Relaxed surfaces of Y2O2Te (I4/mmm)

Miller indices refer to the conventional cell with roughly a = 3.9 Å, c = 12.5 Å. A slab's termination, or an adsorbate's site, needn't be the most stable one. Unless it was free, the lattice is the bulk crystal's, which may come from another functional.

A (100) slab (12 O, 6 Te and 12 Y atoms), relaxed in r2SCAN+rVV10 with the first 10 atoms held:
30
Lattice="3.9151 0 0 0 12.3992 0 0 0 25.0877" pbc="T T F"
Te 0 0 11.565
O 1.958 3.1 11.565
Y 0 4.181 11.565
Y 0 8.218 11.565
O 1.958 9.299 11.565
Y 1.958 2.019 13.523
O 0 3.1 13.523
Te 1.958 6.2 13.523
O 0 9.299 13.523
Y 1.958 10.38 13.523
O 1.958 3.151 7.61
O 1.958 9.248 7.61
Y 0 3.975 7.783
Y 0 8.424 7.783
Te 0 0 7.883
Te 1.958 6.2 9.166
Y 1.958 1.904 9.54
Y 1.958 10.495 9.54
O 0 3.081 9.649
O 0 9.318 9.649
O 1.958 3.119 15.439
O 1.958 9.281 15.439
Y 0 4.296 15.547
Y 0 8.103 15.547
Te 0 0 15.922
Te 1.958 6.2 17.205
Y 1.958 2.224 17.305
Y 1.958 10.175 17.305
O 0 3.049 17.477
O 0 9.351 17.477

A (100) slab (18 O, 9 Te and 18 Y atoms), relaxed in r2SCAN+rVV10 with the first 15 atoms held:
45
Lattice="3.9151 0 0 0 12.3992 0 0 0 30.9604" pbc="T T F"
Y 1.958 2.019 13.523
O 0 3.1 13.523
Te 1.958 6.2 13.523
O 0 9.299 13.523
Y 1.958 10.38 13.523
Te 0 0 15.48
O 1.958 3.1 15.48
Y 0 4.181 15.48
Y 0 8.218 15.48
O 1.958 9.299 15.48
Y 1.958 2.019 17.438
O 0 3.1 17.438
Te 1.958 6.2 17.438
O 0 9.299 17.438
Y 1.958 10.38 17.438
O 1.958 3.168 7.644
O 1.958 9.232 7.644
Te 0 0 7.807
Y 0 3.991 7.814
Y 0 8.408 7.814
Te 1.958 6.2 9.281
Y 1.958 1.884 9.539
Y 1.958 10.515 9.539
O 0 3.044 9.66
O 0 9.355 9.66
O 1.958 3.094 11.558
Y 0 4.12 11.585
Y 0 8.279 11.585
O 1.958 9.305 11.558
Te 0 0 11.662
Te 0 0 19.298
O 1.958 3.094 19.402
Y 0 4.12 19.375
Y 0 8.279 19.375
O 1.958 9.305 19.402
O 0 3.044 21.301
O 0 9.355 21.301
Y 1.958 1.884 21.422
Y 1.958 10.515 21.422
Te 1.958 6.2 21.68
Y 0 3.991 23.146
Y 0 8.408 23.146
Te 0 0 23.153
O 1.958 3.168 23.316
O 1.958 9.232 23.316
